Relaxed surfaces of LaMoN3 (P31c)

Miller indices refer to the conventional cell with roughly a = 5.6 Å, c = 9.9 Å. A slab's termination, or an adsorbate's site, needn't be the most stable one. Unless it was free, the lattice is the bulk crystal's, which may come from another functional.

A (11-20) slab (16 La, 16 Mo and 48 N atoms), relaxed in r2SCAN with the first 32 atoms held:
80
Lattice="9.808 0 0 0 9.9583 0 0 0 26.8498" pbc="T T F"
N 2.349 1.756 11.59
N 7.253 8.202 11.59
La 0.526 0 12.007
La 5.43 0 12.007
Mo 1.445 3.319 12.007
Mo 4.153 3.319 12.007
La 7.71 3.319 12.007
La 2.806 6.639 12.007
Mo 6.349 6.639 12.007
Mo 9.057 6.639 12.007
N 4.865 4.97 12.351
N 9.769 4.988 12.351
N 4.865 2.197 13.265
N 9.769 2.188 13.28
N 4.865 7.771 13.28
N 9.769 7.762 13.265
N 2.349 3.74 13.569
N 7.253 6.218 13.569
N 7.253 0.517 13.736
N 2.349 9.441 13.736
N 7.253 3.223 14.465
N 2.349 6.735 14.465
La 2.806 1.66 14.882
Mo 6.349 1.66 14.882
Mo 9.057 1.66 14.882
La 0.526 4.979 14.882
La 5.43 4.979 14.882
Mo 1.445 8.299 14.882
Mo 4.153 8.299 14.882
La 7.71 8.299 14.882
N 9.769 0.009 15.225
N 4.865 9.949 15.225
N 0.79 2.564 8.015
N 5.694 7.394 8.015
N 7.784 0.834 8.147
N 2.88 9.125 8.147
Mo 9.427 1.702 9.004
N 7.105 3.406 8.988
N 2.201 6.552 8.988
Mo 4.523 8.257 9.004
La 2.868 1.308 9.271
Mo 6.578 1.711 9.3
La 0.513 4.862 9.332
La 5.417 5.097 9.332
Mo 1.674 8.247 9.3
La 7.772 8.651 9.271
N 0.369 0.055 9.453
N 5.273 9.903 9.453
N 4.774 2.732 10.342
N 9.678 7.227 10.342
N 9.69 2.821 10.546
N 4.786 7.138 10.546
N 7.366 1.197 10.84
N 2.387 4.406 10.827
N 7.291 5.553 10.827
N 2.462 8.761 10.84
N 4.648 2.798 15.977
N 9.552 7.16 15.977
N 0.138 2.757 16.082
N 5.042 7.201 16.082
N 7.254 1.32 16.467
N 2.35 8.638 16.467
N 2.256 1.545 17.317
N 7.16 8.413 17.317
N 0.613 4.992 17.409
N 5.517 4.966 17.409
La 5.372 0.117 17.711
Mo 4.542 3.455 17.736
Mo 9.446 6.503 17.736
La 0.468 9.841 17.711
Mo 1.342 3.01 17.863
Mo 6.246 6.948 17.863
La 7.779 3.386 17.998
La 2.875 6.573 17.998
N 2.897 4.098 18.478
N 7.801 5.861 18.478
N 5.63 2.346 18.692
N 0.726 7.612 18.692
N 0.085 2.293 18.886
N 4.989 7.665 18.886

A (10-10) slab (12 La, 12 Mo and 36 N atoms), relaxed in r2SCAN with the first 26 atoms held:
60
Lattice="5.7494 0 0 0 9.808 0 0 0 30.5954" pbc="T T F"
N 4.604 2.349 12.291
La 2.875 0.526 12.808
N 0.344 4.865 12.799
La 2.875 5.43 12.808
N 0.344 9.769 12.817
N 4.604 7.253 13.325
N 1.562 7.253 14.047
La 0 2.806 14.468
Mo 0 6.349 14.468
Mo 0 9.057 14.468
N 2.458 2.349 14.564
N 4.132 4.865 15.005
N 4.148 9.769 14.996
N 1.273 4.865 15.6
N 1.258 9.769 15.591
N 5.332 7.253 16.031
Mo 2.875 1.445 16.128
Mo 2.875 4.153 16.128
La 2.875 7.71 16.128
N 4.437 2.349 16.548
N 1.729 2.349 17.27
La 0 0.526 17.787
N 3.218 4.865 17.778
La 0 5.43 17.787
N 3.218 9.769 17.796
N 1.729 7.253 18.304
La 0.747 5.792 7.804
N 3.169 4.79 7.991
N 2.204 7.478 8.438
N 4.942 6.967 9.001
Mo 3.447 6.011 9.281
N 5.358 2.476 9.543
La 2.912 2.86 9.691
Mo 2.691 8.716 9.85
N 1.257 5.055 10.053
N 1.315 9.778 10.241
N 4.194 0.011 10.481
N 4.068 4.814 10.732
Mo 5.526 1.356 10.93
N 2.668 7.426 11.114
Mo 0.194 4.09 11.186
La 0 7.681 11.263
N 1.458 2.568 11.511
N 4.332 7.472 19.085
La 2.875 2.777 19.333
Mo 3.068 8.994 19.41
N 5.543 2.522 19.481
Mo 2.651 6.26 19.666
N 1.194 9.718 19.864
N 1.319 4.915 20.114
N 4.19 4.874 20.355
N 4.131 0.151 20.543
Mo 5.565 3.812 20.745
La 0.037 7.764 20.904
N 2.483 7.38 21.052
Mo 0.572 1.107 21.314
N 2.067 2.063 21.594
N 5.079 2.574 22.158
N 0.294 9.694 22.604
La 3.621 0.888 22.792

A (10-11) slab (12 La, 12 Mo and 36 N atoms), relaxed in r2SCAN with the first 23 atoms held:
60
Lattice="5.7494 0 0 2.8747 10.9995 0 0 0 28.7934" pbc="T T F"
La 2.875 2.588 12.089
N 4.132 7.451 12.094
N 5.332 10.045 12.26
La 2.875 10.497 12.381
Mo 5.749 8.531 13.244
N 4.604 3.98 13.375
N 4.132 1.09 13.791
Mo 5.749 2.656 13.984
N 1.562 3.653 14.019
N 7.312 9.147 14.029
N 6.093 6.453 14.06
N 1.273 0.82 14.322
La 2.875 6.961 14.309
Mo 5.749 10.946 14.47
N 4.604 8.82 14.673
Mo 5.749 5.071 15.21
N 5.332 2.755 15.788
N 4.148 5.466 16.003
La 2.875 3.119 16.081
N 6.093 10.833 16.264
La 5.749 0.334 16.529
N 7.007 5.197 16.534
N 2.458 7.791 16.7
N 7.723 10.653 7.206
N 3.387 3.975 7.699
La 3.271 1.402 7.96
N 4.75 10.481 8.435
Mo 2.937 10.258 8.609
Mo 3.669 4.729 9.239
N 4.581 6.361 9.42
N 2.731 8.558 9.468
N 1.912 2.411 9.717
La 5.662 8.606 9.664
N 4.982 0.524 9.837
Mo 5.98 2.104 10.238
N 4.782 3.545 10.216
N 2.321 5.269 10.595
Mo 2.853 7.134 10.803
N 7.013 7.594 11.61
La 5.814 5.398 11.723
N 6.24 1.929 11.999
La 5.707 8.169 16.813
Mo 2.756 6.325 17.824
N 1.702 1.666 18.018
N 4.073 9.9 18.187
N 3.309 4.323 18.282
Mo 2.918 0.325 18.549
N 4.458 1.355 18.453
N 6.823 9.438 18.604
N 4.286 7.114 18.741
La 5.729 4.696 18.928
Mo 2.852 8.789 18.956
N 7.233 6.688 19.063
Mo 3.018 2.973 19.508
N 2.586 0.153 20.336
La 5.95 1.257 20.324
N 1.47 3.297 20.361
La 5.651 8.692 20.444
N 4.415 3.141 20.603
N 3.041 9.013 20.698

A (10-12) slab (24 La, 24 Mo and 72 N atoms), relaxed in r2SCAN with the first 42 atoms held:
120
Lattice="11.4988 0 0 0 13.9773 0 0 0 26.1217" pbc="T T F"
N 1.562 0.659 11.314
N 7.312 0.659 11.314
N 5.332 7.28 11.677
N 11.082 7.28 11.677
La 2.875 7.669 11.935
La 8.624 7.669 11.935
Mo 0 5.531 12.129
Mo 5.749 5.531 12.129
N 0.344 3.301 12.243
N 6.093 3.301 12.243
N 3.218 10.302 12.23
N 8.968 10.302 12.23
La 2.875 3.704 12.64
La 8.624 3.704 12.64
La 0 10.693 12.64
La 5.749 10.693 12.64
N 5.332 13.223 12.706
N 11.082 13.223 12.706
Mo 0 1.625 12.894
Mo 5.749 1.625 12.894
N 1.562 5.866 13.069
N 7.312 5.866 13.069
La 2.875 13.475 13.099
La 8.624 13.475 13.099
N 4.604 5.352 13.576
N 10.353 5.352 13.576
N 4.148 1.749 13.772
N 9.897 1.749 13.772
N 1.258 8.731 13.778
N 7.007 8.731 13.778
Mo 0 7.432 14.059
Mo 5.749 7.432 14.059
N 1.258 1.325 14.189
N 7.007 1.325 14.189
N 4.148 8.307 14.195
N 9.897 8.307 14.195
N 1.729 11.604 14.301
N 7.479 11.604 14.301
Mo 2.875 10.155 14.458
Mo 8.624 10.155 14.458
N 4.437 11.089 14.808
N 10.186 11.089 14.808
N 1.41 9.58 7.379
N 6.747 8.846 7.568
N 4.458 4.944 8.252
N 8.958 6.742 8.506
Mo 8.179 8.553 8.584
La 0.049 11.182 8.637
La 5.733 11.242 8.584
Mo 2.398 8.835 8.66
N 8.199 3.305 8.783
N 2.684 6.97 8.804
N 9.445 9.992 8.836
N 0.398 13.718 8.925
N 6.255 13.723 8.899
N 2.371 3.087 9.108
La 5.343 7.205 9.088
N 4.01 9.707 9.196
La 2.673 0.571 9.318
La 8.458 0.621 9.324
Mo 2.973 4.884 9.276
La 11.374 7.099 9.307
Mo 8.43 5.027 9.394
La 5.673 3.221 9.594
La 0.032 3.137 9.777
N 1.346 9.24 10.142
N 0.886 5.276 10.186
N 6.803 5.315 10.184
N 7.399 8.689 10.198
N 4.134 12.33 10.228
N 9.799 12.356 10.344
Mo 8.68 10.903 10.498
N 6.998 11.572 10.534
Mo 2.908 10.945 10.572
N 9.679 4.914 10.716
N 1.341 11.847 10.692
Mo 5.678 13.81 10.721
N 4.581 1.289 10.793
Mo 11.418 13.795 10.762
N 10.288 1.287 10.876
N 3.913 4.908 10.874
La 11.452 3.864 15.179
N 8.695 3.597 15.275
La 5.684 4.027 15.403
N 2.788 3.832 15.502
La 0.078 13.354 15.524
La 5.794 13.354 15.513
N 0.437 6.668 15.722
N 8.989 13.609 15.676
N 5.933 6.827 15.774
La 2.925 7.057 15.846
N 3.214 13.658 15.811
Mo 9.11 1.509 15.864
Mo 3.352 1.569 15.948
N 2.367 9.607 16.155
N 8.223 9.687 16.246
N 5.032 1.731 16.283
N 10.782 1.706 16.306
La 8.528 7.315 16.603
Mo 2.88 11.816 16.607
Mo 8.603 11.859 16.588
La 11.453 9.956 16.947
Mo 8.563 3.948 17.058
N 7.183 5.057 17.202
N 1.205 11.943 17.23
Mo 2.85 4.059 17.333
N 10.187 4.978 17.342
N 6.946 12.001 17.274
La 5.795 9.9 17.37
N 8.278 2.17 17.464
Mo 0.021 6.231 17.54
N 2.704 2.249 17.639
N 4.52 4.794 17.568
Mo 5.603 6.586 17.733
N 4.279 7.746 17.687
N 9.84 11.581 17.761
N 4.022 11.462 17.85
N 1.668 5.436 17.961
N 10.861 7.779 18.081
N 6.94 7.664 18.282
